Relaxed structures: amorphous Si53Ca47 oxynitride with 16% N

A learned potential made each cell by melting and quenching, and DFT then relaxed it at 0 K.

A cell of the glass, with its volume free (Ca20N10O51Si23), relaxed in r2SCAN+rVV10:
104
Lattice="11.2365 0 0 0 11.2365 0 0 0 11.2365" pbc="T T T"
O 7.118 5.757 0.138
Si 3.977 8.656 0.108
N 5.008 10.059 0.052
O 2.792 5.511 0.447
O 7.251 8.389 0.551
Si 6.583 9.867 0.682
O 4.993 3.58 0.924
N 0.03 6.215 0.889
N 7.252 2.12 0.978
Ca 4.99 5.925 1.079
Ca 9.219 3.912 1.247
O 1.131 3.833 1.275
O 0.308 10.03 1.326
Ca 10.068 0.396 1.36
Si 1.465 5.456 1.386
O 4.147 7.983 1.516
O 2.013 1.648 1.846
Si 5.801 2.484 1.81
O 4.659 1.281 2.108
O 10.561 2.293 2.237
O 6.671 10.293 2.235
Si 0.862 2.729 2.454
O 2.729 10.493 2.46
Si 3.18 0.824 2.701
Si 1.181 9.947 2.685
O 8.929 5.325 2.903
O 1.823 5.827 2.924
O 5.126 5.783 3.198
O 6.213 3.183 3.264
O 8.981 10.975 3.307
Ca 3.295 7.551 3.448
O 1.202 8.511 3.355
Ca 10.998 6.742 3.457
Si 7.388 10.603 3.635
O 0.39 11.029 3.721
O 1.195 3.178 3.931
Si 5.728 4.628 4.112
O 3.072 1.129 4.249
O 6.748 0.508 4.543
Si 8.539 5.468 4.453
Si 10.18 10.971 4.494
O 7.445 9.255 4.56
Ca 8.215 2.425 4.927
Ca 2.414 4.768 4.998
O 4.582 4.02 5.087
O 9.598 4.277 5.138
N 7.065 4.949 5.111
N 9.037 6.972 5.057
O 10.025 9.506 5.195
Ca 4.876 1.775 5.273
O 10.056 1.029 5.388
Si 8.699 8.538 5.404
Ca 1.184 1.58 5.521
O 3.388 6.832 5.452
O 0.434 5.847 5.72
Si 10.753 4.628 6.244
Ca 6.343 10.399 6.626
O 0.343 3.356 6.746
O 4.296 0.14 6.75
O 6.831 2.287 6.834
O 8.197 8.685 6.947
Si 3.57 6.837 7.016
Ca 5.584 4.243 7.119
Ca 7.556 6.502 7.066
N 3.577 2.659 7.237
O 2.961 5.282 7.492
O 9.83 5.261 7.529
Ca 0.147 7.392 7.469
N 5.171 6.912 7.607
O 1.75 0.708 7.66
O 8.14 0.194 7.764
Si 3.398 1.059 7.761
O 2.478 7.801 7.78
Si 7.792 1.726 8.002
O 9.124 2.736 8.129
Si 3.107 3.821 8.33
O 7.474 4.705 8.51
N 5.494 9.583 8.641
Ca 1.988 9.876 8.581
Ca 0.148 2.237 8.705
Si 9.045 4.329 8.683
Si 5.562 7.915 8.899
O 11.078 9.293 8.872
Ca 8.884 9.671 8.866
O 1.848 3.562 9.319
O 7.164 7.558 9.32
N 3.783 0.653 9.417
O 4.348 4.2 9.36
O 7.08 1.824 9.52
O 0.376 6.532 9.512
Ca 2.615 6.34 9.672
Si 4.833 10.671 9.692
N 9.77 4.495 10.18
Ca 6.329 3.894 10.332
O 4.701 7.506 10.286
Si 10.544 5.946 10.598
O 9.337 7.214 10.62
O 2.538 8.837 10.637
O 9.445 1.314 10.673
Si 7.713 7.129 10.833
Si 7.85 1.265 10.901
Ca 0.306 8.496 10.972
O 7.585 10.837 11.021
Ca 3.006 3.075 11.225

A cell of the glass, with its volume free (Ca20N10O51Si23), relaxed in r2SCAN+rVV10:
104
Lattice="11.1208 0 0 0 11.1208 0 0 0 11.1208" pbc="T T T"
Si 0.419 5.658 0.048
O 1.804 4.764 0.168
Si 6.775 6.39 0.301
Ca 4.145 5.036 0.351
O 7.807 7.655 0.359
Ca 6.979 9.689 0.407
O 7.913 0.811 0.533
O 3.315 7.412 0.455
N 0.568 7.253 0.578
O 0.041 10.943 0.559
O 5.605 1.981 0.753
Si 4.036 1.478 0.934
Si 10.05 3.33 1.165
O 10.646 4.879 1.34
Si 1.972 7.481 1.484
O 4.266 11.07 1.502
O 0.174 2.284 1.591
N 5.935 5.763 1.587
O 3.514 2.706 1.897
Si 0.233 0.614 1.951
Ca 9.471 7.31 2.045
O 1.949 9.046 1.98
O 8.942 3.001 2.335
Ca 1.74 4.207 2.429
O 5.776 9.029 2.513
O 1.787 0.454 2.581
O 2.319 6.426 2.649
O 8.184 9.462 2.738
Ca 8.11 0.602 2.842
Si 4.881 10.38 2.844
Si 6.272 5.738 3.234
Si 2.191 10.083 3.224
N 10.38 0.222 3.277
O 5.818 0.429 3.52
O 6.939 4.173 3.466
O 10.573 8.316 3.499
Si 7.086 8.567 3.524
N 7.447 6.926 3.635
Ca 5.046 2.717 3.65
Si 8.342 3.455 3.803
N 3.687 9.848 3.896
Si 10.554 9.801 4.079
N 4.901 5.577 4.302
O 0.935 3.914 4.407
O 9.408 4.519 4.432
Ca 3.295 7.345 4.449
O 1.135 9.92 4.467
O 8.021 2.129 4.654
Ca 1.192 1.588 4.793
O 6.685 9.102 5.066
O 3.524 1.644 5.152
Si 10.793 4.224 5.355
O 9.845 9.886 5.532
Ca 5.005 10.811 5.597
Ca 8.488 6.27 5.795
Si 5.197 5.181 5.929
Ca 9.389 0.873 6.115
O 10.546 2.837 6.152
O 6.76 4.9 6.236
O 10.749 5.478 6.391
Si 3.917 2.147 6.645
N 4.38 3.755 6.642
O 2.424 7.917 6.61
O 0.589 0.521 6.679
Si 6.634 8.842 6.742
Ca 0.637 9.399 6.775
N 4.333 6.137 7.13
N 4.984 8.925 7.125
O 5.142 1.252 7.221
O 7.119 10.378 7.218
O 7.664 7.751 7.287
Si 3.84 7.748 7.431
Ca 6.792 3.064 7.57
O 2.686 1.833 7.703
Si 3.664 4.733 7.92
Si 1.374 0.858 8.033
O 2.043 4.602 8.031
Ca 0.959 6.555 7.96
O 8.51 1.159 8.234
Ca 10.681 3.752 8.26
O 8.537 4.253 8.411
O 10.975 8.39 8.626
O 1.929 10.585 8.645
Si 7.618 10.993 8.635
O 3.345 7.736 9.046
Ca 4.203 10.938 9.028
O 0.511 1.763 9.052
Ca 8.965 7.672 9.232
O 4.204 4.252 9.369
O 6.37 0.475 9.636
O 8.381 9.94 9.583
O 10.862 5.579 9.711
Ca 2.241 3.068 9.847
O 7.006 2.945 9.985
Si 8.314 3.981 9.98
Ca 9.857 0.861 10.203
O 5.525 6.752 10.337
Ca 0.961 9.275 10.348
Si 4.327 7.882 10.375
O 4.941 9.336 10.474
O 3.359 1.325 10.623
N 9.562 3.138 10.722
O 7.794 5.349 10.664
Si 6.769 1.589 10.833

A cell of the glass, with its volume free (Ca21N10O52Si23), relaxed in r2SCAN+rVV10:
106
Lattice="11.1893 0 0 0 11.1893 0 0 0 11.1893" pbc="T T T"
Si 2.75 1.392 0.127
O 4.776 10.182 0.269
Si 7.194 2.188 0.366
O 9.1 6.527 0.427
Si 3.797 6.412 0.666
O 8.664 9.154 0.753
O 8.761 2.261 0.879
Ca 7.038 5.362 0.87
Ca 0.037 5.581 0.925
O 4.586 5.001 0.993
O 2.21 6.398 1.242
O 0.836 9.571 1.345
O 4.396 7.721 1.402
Ca 6.322 9.06 1.358
Ca 9.217 0.092 1.525
O 0.218 3.412 1.489
Si 9.006 7.747 1.462
O 2.415 1.774 1.678
O 6.371 2.309 1.868
Ca 3.297 9.489 2.094
O 10.407 7.739 2.265
Si 1.07 2.401 2.471
O 7.732 7.531 2.482
Ca 4.135 3.338 2.618
Si 0.326 8.84 2.716
O 6.775 10.932 2.741
N 11.091 1.241 2.894
Si 1.943 6.538 2.897
Ca 9.423 3.245 3.013
O 8.026 5.039 3.03
Si 6.564 1.301 3.173
O 0.616 5.703 3.152
O 3.284 5.808 3.494
N 1.663 8.143 3.46
O 10.641 9.889 3.635
N 1.965 3.102 3.722
Si 7.731 6.436 3.773
O 5.131 1.473 4
O 4.465 8.776 4.091
Si 0.048 0.195 4.168
N 7.851 1.86 4.165
O 6.137 6.498 4.174
O 8.797 7.001 4.837
O 10.668 4.036 4.872
Si 1.072 3.67 5.016
Si 3.459 5.329 5.049
Si 5.244 7.621 4.969
Ca 5.658 10.528 5.039
O 1.441 11.072 4.962
O 4.368 4.023 5.111
Ca 10.887 6.253 5.133
O 10.124 0.588 5.346
Ca 3.095 1.677 5.397
Si 8.509 1.006 5.467
O 1.926 5.075 5.646
Ca 2.518 9.024 5.641
Ca 6.31 3.08 5.805
O 4.042 6.715 5.761
O 7.72 10.837 5.804
N 6.249 8.481 5.977
Ca 8.828 8.969 6.055
O 1.125 2.575 6.19
O 3.926 10.577 6.568
O 8.433 1.857 6.861
O 7.595 4.547 6.853
Ca 10.013 3.435 6.985
Ca 0.454 0.48 7.182
O 5.246 1.551 7.168
O 10.884 5.502 7.345
O 10.703 9.54 7.289
O 1.596 7.934 7.528
Si 6.513 8.379 7.578
Si 4.109 0.512 7.759
O 7.618 7.127 7.833
N 2.57 1.058 8.083
Si 7.493 5.509 8.089
O 7.436 9.525 8.245
Ca 7.16 0.552 8.257
Ca 2.044 5.769 8.259
Si 0.352 8.629 8.35
O 0.199 2.373 8.547
O 2.777 3.761 8.548
O 5.193 8.019 8.489
Si 1.858 2.445 8.747
Si 10.367 5.845 8.833
O 6.016 5.467 8.875
O 10.377 7.497 8.881
O 8.826 5.277 9.055
O 4.901 10.98 9.052
Si 5.354 6.831 9.634
Ca 3.366 9.201 9.655
N 0.967 9.325 9.731
O 0.191 5.221 9.902
Ca 8.458 8.256 9.851
Ca 4.617 3.82 10.034
N 3.776 6.556 10.14
O 1.763 2.338 10.441
Si 5.273 0.339 10.662
N 6.928 0.723 10.716
Ca 10.656 2.483 10.719
O 6.494 7.295 10.697
O 6.8 3.544 10.774
O 10.748 0.212 11.041
N 4.324 1.691 10.962
Si 0.754 10.336 11.02
O 2.279 11.011 11.159

A cell of the glass, with its volume free (Ca20N10O51Si23), relaxed in r2SCAN+rVV10:
104
Lattice="11.2657 0 0 0 11.2657 0 0 0 11.2657" pbc="T T T"
O 3.329 7.836 0.034
O 1.401 2.33 0.124
Ca 10.953 3.852 0.077
Ca 3.289 10.153 0.097
O 4.235 1.36 0.25
Si 8.002 3.638 0.349
O 6.495 4.261 0.434
O 11.158 6.99 0.362
Si 1.064 0.831 0.535
O 5.727 6.708 0.84
O 7.892 2.108 0.926
Si 7.319 0.619 0.973
N 10.668 9.479 0.959
O 10.785 0.924 1.091
Ca 1.951 6.309 1.141
N 8.528 10.69 1.142
Si 4.431 7.693 1.216
O 9.04 4.436 1.276
O 5.053 9.173 1.474
O 2.007 0.148 1.658
Si 10.867 7.957 1.701
Ca 7.31 8.164 1.741
O 2.973 4.159 1.789
Si 10.158 10.879 1.843
O 0.428 4.714 2.173
O 6.368 0.552 2.33
Ca 3.453 1.862 2.288
O 3.74 6.992 2.483
O 9.482 7.541 2.516
O 0.881 7.751 2.646
Si 1.756 4.16 2.917
Ca 9.713 5.3 3.115
O 5.356 2.85 3.192
Ca 4.72 5.025 3.208
O 10.47 10.817 3.394
Ca 4.962 10.156 3.536
Si 6.39 1.704 3.559
O 1.614 2.705 3.584
O 7.944 2.2 3.758
O 6.808 8.657 3.839
O 2.289 5.176 4.091
O 3.424 0.571 4.166
Ca 1.068 0.663 4.227
Ca 9.014 9.337 4.345
Ca 2.305 7.472 4.502
N 6.07 6.132 4.836
Si 5.887 7.807 4.937
O 4.401 8.441 4.883
N 5.903 0.781 4.964
O 8.234 4.452 4.98
Si 8.513 2.839 5.144
O 10.1 2.71 5.399
O 8.501 11.195 5.403
Si 4.235 1.103 5.507
Ca 2.042 3.705 5.798
Si 7.134 5.379 5.889
O 3.971 2.628 5.981
Si 7.22 0.591 6.081
O 1.129 8.335 6.25
O 0.905 1.562 6.406
O 7.652 2.204 6.37
O 6.523 8.372 6.385
O 9.229 8.79 6.464
O 8.263 6.419 6.567
O 3.87 0.1 6.704
Si 10.896 2.468 6.911
Si 7.997 7.972 7.009
O 6.704 4.542 7.178
Ca 9.766 10.749 7.34
N 0.084 3.984 7.501
O 2.546 5.269 7.492
O 6.954 11.255 7.545
Si 1.545 8.797 7.704
Ca 5.065 9.814 7.684
O 9.852 1.696 7.87
Ca 4.672 3.92 7.907
O 3.122 8.726 8.021
O 0.854 10.349 8.038
Ca 2.406 0.905 8.169
Ca 9.095 4.735 8.198
Si 1.445 4.455 8.441
O 7.661 8.183 8.581
O 2.367 3.108 8.798
Ca 7.736 1.735 8.863
Ca 3.136 6.794 9.193
O 5.447 2.176 9.256
N 0.808 8.287 9.326
N 9.767 6.58 9.35
O 4.308 10.985 9.531
Si 0.273 9.942 9.591
N 9.895 10.281 9.681
Si 8.344 7.288 9.768
N 1.084 5.424 9.865
Si 0.043 6.811 9.937
N 4.576 5.237 9.957
O 8.654 3.483 10.125
O 7.258 6.15 10.124
Si 5.112 0.941 10.226
O 1.223 11.029 10.476
O 6.58 0.34 10.806
Ca 3.375 3.434 10.812
Si 5.903 5.553 10.839
O 8.369 8.377 11.025
Si 9.319 9.727 11.131

A cell of the glass, with its volume free (Ca19N8O49Si21), relaxed in r2SCAN+rVV10:
97
Lattice="10.8421 0 0 0 10.8421 0 0 0 10.8421" pbc="T T T"
O 6.002 4.642 0.006
Ca 6.142 1.076 0.331
Ca 8.553 9.392 0.363
O 7.724 2.78 0.558
Ca 3.851 3.891 0.613
Si 5.116 9.245 0.728
N 0.635 10.524 0.678
N 2.887 5.994 0.912
N 4.268 10.624 1.166
O 8.191 0.498 1.42
O 10.12 2.413 1.444
Ca 0.386 4.465 1.387
O 10.423 8.229 1.481
Si 8.593 2.021 1.7
O 9.368 5.679 1.736
Si 0.822 9.342 1.828
O 2.912 1.979 1.893
O 2.103 8.298 1.905
O 5.6 8.419 2.042
O 8.036 8.011 2.22
Si 9.473 7.168 2.333
Si 4.003 0.89 2.437
Si 2.613 6.779 2.374
O 5.474 1.79 2.514
Ca 0.67 1.263 2.884
O 7.904 2.696 3.069
Si 6.647 7.811 3.119
N 1.4 5.793 3.182
O 0.876 9.911 3.352
O 3.688 7.103 3.523
O 6.501 6.285 3.568
Ca 8.273 4.947 3.684
Si 6.491 2.147 3.756
O 3.668 0.41 3.931
O 0.57 3.26 3.876
N 9.797 7.079 3.969
O 9.644 0.73 4.348
Si 1.586 4.427 4.296
Si 0.469 6.582 4.427
Ca 2.876 9.139 4.379
O 6.664 8.752 4.478
O 6.922 0.799 4.57
O 5.906 3.265 4.746
O 3.069 4.006 4.663
Ca 4.651 5.63 4.872
Ca 10.314 9.278 4.888
O 1.179 7.793 5.215
Si 8.391 0.702 5.333
O 0.675 5.254 5.488
Ca 3.784 2.027 5.612
O 8.536 4.774 5.871
Si 7.191 8.762 6.032
Ca 10.564 2.744 6.232
O 8.093 7.439 6.245
N 8.385 10.031 6.279
O 8.386 1.824 6.499
O 1.831 1.732 6.571
O 2.493 9.939 6.611
O 10.753 0.142 6.805
Ca 6.934 3.499 6.817
N 3.607 6.454 6.822
Si 8.287 5.983 6.916
O 6.049 9.045 7.132
Si 1.556 0.282 7.218
Ca 1.138 6.798 7.276
O 4.983 1.317 7.485
Si 9.66 9.981 7.539
O 4.469 3.827 7.738
Ca 3.92 8.556 7.743
O 10.472 8.614 7.673
O 6.949 5.666 7.763
Si 3.601 5.253 7.937
O 9.635 5.998 7.883
Ca 6.919 0.255 8.013
O 2.023 4.732 8.275
O 10.717 3.085 8.49
Si 5.001 2.483 8.614
O 1.477 0.159 8.847
N 6.657 2.596 9.043
O 9.114 10.524 8.983
Si 0.919 4.023 9.256
O 4.109 5.8 9.439
O 2.212 7.615 9.378
Si 9.437 5.891 9.523
Ca 0.546 8.994 9.738
O 8.412 4.674 9.808
Ca 6.433 6.592 9.774
O 4.218 2.194 9.985
O 0.095 5.346 9.969
Ca 10.452 1.382 10.058
O 8.837 7.277 10.069
Si 7.157 3.727 10.213
Si 3.259 6.883 10.391
O 1.535 3.23 10.529
O 4.439 8.079 10.565
O 6.368 9.704 10.584
Ca 2.55 0.884 10.708

A cell of the glass, with its volume free (Ca20N10O49Si22), relaxed in r2SCAN+rVV10:
101
Lattice="10.9726 0 0 0 10.9726 0 0 0 10.9726" pbc="T T T"
O 8.086 7.959 0.01
N 5.263 6.212 0.064
Si 4.521 10.078 0.131
Si 1.767 10.788 0.306
N 0.405 4.089 0.372
O 4.823 0.71 0.596
Si 1.004 5.657 0.661
N 2.24 1.318 0.947
O 9.781 1.865 0.978
O 6.951 10.136 1.162
Si 5.821 3.394 1.32
N 1.088 9.609 1.28
O 4.259 9.167 1.396
Si 3.721 1.44 1.68
O 6.965 2.308 1.731
Si 8.456 7.644 1.666
O 6.415 4.834 1.837
O 9.078 6.156 1.821
Si 5.636 6.332 1.796
N 4.316 2.999 1.942
O 1.449 5.956 2.193
O 6.886 7.431 2.154
N 9.464 8.873 2.176
Ca 8.578 0.23 2.317
Ca 0.625 2.22 2.358
Ca 8.482 4.013 2.463
Ca 2.67 7.999 2.472
Si 0.023 9.559 2.626
N 4.498 6.583 2.948
Ca 5.795 9.245 2.981
O 3.834 0.637 3.14
O 10.681 0.13 3.163
Ca 3.244 4.733 3.446
O 10.372 3.858 3.596
Ca 10.523 6.561 3.678
Ca 5.776 1.891 3.839
O 0.715 8.569 3.769
O 7.007 0.046 3.932
O 7.24 3.527 4.251
O 3.751 9.272 4.38
O 1.649 2.89 4.502
Si 3.324 10.82 4.491
Si 0.306 3.741 4.93
O 4.757 3.629 5.118
O 1.858 10.959 5.08
O 0.859 5.292 5.158
O 6.838 8.745 5.181
Ca 5.015 7.265 5.255
Si 7.404 10.26 5.328
Ca 10.772 0.81 5.383
Si 6.308 4.094 5.435
O 2.891 6.79 5.476
O 4.247 0.626 5.627
O 8.976 10.412 5.655
O 6.48 5.628 5.785
Ca 1.764 8.804 5.759
O 9.675 6.769 5.977
O 10.532 3.069 6.188
Si 1.882 5.891 6.308
Ca 3.128 2.659 6.431
N 6.61 0.095 6.67
O 6.848 3.124 6.718
Ca 7.614 7.15 6.85
Si 4.922 0.118 7.068
O 2.37 4.657 7.169
O 1.036 7.031 7.197
Si 10.364 6.847 7.434
Si 6.634 1.684 7.484
O 0.011 0.404 7.588
O 4.125 9.783 7.633
O 5.736 7.77 7.679
Ca 8.916 3.632 7.821
Ca 8.967 10.438 7.895
N 5.016 1.524 8.03
O 10.226 5.442 8.279
O 9.695 8.064 8.3
O 7.936 1.646 8.427
O 2.004 2.045 8.544
Si 4.841 8.625 8.64
Si 0.643 1.194 8.82
Ca 1.159 4.313 8.978
O 7.199 5.326 9.008
O 4.412 5.04 9.075
O 3.63 7.686 9.287
O 10.592 2.408 9.364
Ca 3.826 2.165 9.872
Si 5.893 5.032 9.856
O 0.672 0.082 10.038
N 5.669 9.442 9.952
O 8.408 10.309 10.03
Si 3.83 6.27 10.07
Ca 9.075 5.913 10.266
O 3.079 10.307 10.339
O 8.734 3.7 10.526
Ca 7.621 1.578 10.622
O 5.855 3.493 10.602
Ca 10.46 8.902 10.564
O 2.434 5.685 10.657
Si 7.251 9.417 10.727
Si 10.167 3.044 10.883
O 0.121 6.796 10.897
